Relaxed structures: C2/c Nb2O5(100) on P63/mmc MoS2(0001)

2 cells of Nb2O5(100) on 6 of MoS2(0001), with [001] along [1-100]; the film is strained by −0.8% and −2.2% in the plane and +1.1% along its normal. The learned potential PET-MAD placed the film on the substrate, for up to three pairs of terminations. DFT then relaxed up to 6 Å on each side of the interface, with the rest of the substrate held and the rest of the film rigid, and the same atoms of each slab alone.

The strained slab of C2/c Nb2O5(100) alone (24 Nb and 60 O atoms), relaxed in r2SCAN+rVV10:
84
Lattice="0 5.4989 0 -9.5243 0 0 0 0 32" pbc="T T F"
O -6.884 0.437 7.175
O -2.197 0.478 7.159
O -7.369 3.185 7.175
O -2.533 3.228 7.155
O -9.342 0.114 7.921
O -4.911 2.867 7.919
Nb -8.171 1.605 7.997
Nb -3.418 1.593 8.004
Nb -1.319 4.343 8.003
Nb -6.09 4.355 7.994
O -4.576 0.108 8.18
O -0.155 2.857 8.18
O -7.569 1.712 9.786
O -2.806 1.786 9.787
O -6.689 4.462 9.785
O -1.929 4.535 9.787
O -5.035 0.921 11.108
O -0.271 0.924 11.117
O -9.221 3.672 11.109
O -4.461 3.674 11.117
Nb -8.269 2.187 11.504
Nb -3.506 2.188 11.51
Nb -5.987 4.935 11.502
Nb -1.226 4.936 11.509
O -7.483 0.337 12.35
O -2.723 0.343 12.35
O -6.774 3.087 12.35
O -2.009 3.093 12.351
O -9.149 2.067 13.437
O -4.387 2.067 13.437
O -5.107 4.816 13.443
O -0.345 4.816 13.443
Nb -8.361 0.214 14.277
Nb -3.599 0.214 14.277
Nb -5.894 2.965 14.28
Nb -1.132 2.965 14.28
O -6.814 1.457 14.661
O -2.052 1.457 14.661
O -7.439 4.207 14.665
O -2.677 4.207 14.665
O -9.027 0.658 16.01
O -4.265 0.658 16.01
O -5.228 3.399 16.015
O -0.466 3.399 16.015
O -7.445 2.606 17.359
O -2.683 2.606 17.359
O -6.811 5.353 17.361
O -2.049 5.353 17.361
Nb -8.358 1.093 17.744
Nb -3.595 1.093 17.744
Nb -5.897 3.842 17.749
Nb -1.135 3.842 17.749
O -5.106 1.988 18.584
O -0.344 1.988 18.584
O -9.15 4.745 18.585
O -4.388 4.745 18.585
O -7.489 0.961 19.679
O -2.726 0.961 19.679
O -6.768 3.711 19.674
O -2.006 3.711 19.674
Nb -5.98 1.848 20.509
Nb -1.218 1.848 20.509
Nb -8.272 4.6 20.509
Nb -3.51 4.6 20.509
O -5.038 0.368 20.917
O -0.276 0.368 20.917
O -9.219 3.12 20.913
O -4.457 3.12 20.913
O -6.674 2.289 22.242
O -1.912 2.289 22.242
O -7.585 5.033 22.245
O -2.822 5.033 22.245
O -9.34 1.18 24.005
O -4.578 1.18 24.005
Nb -6.09 2.409 24.027
Nb -1.328 2.409 24.027
O -4.919 3.932 24.004
O -0.157 3.932 24.004
Nb -8.175 5.158 24.028
Nb -3.413 5.158 24.028
O -6.942 0.85 24.87
O -2.18 0.85 24.87
O -7.316 3.597 24.875
O -2.554 3.597 24.875
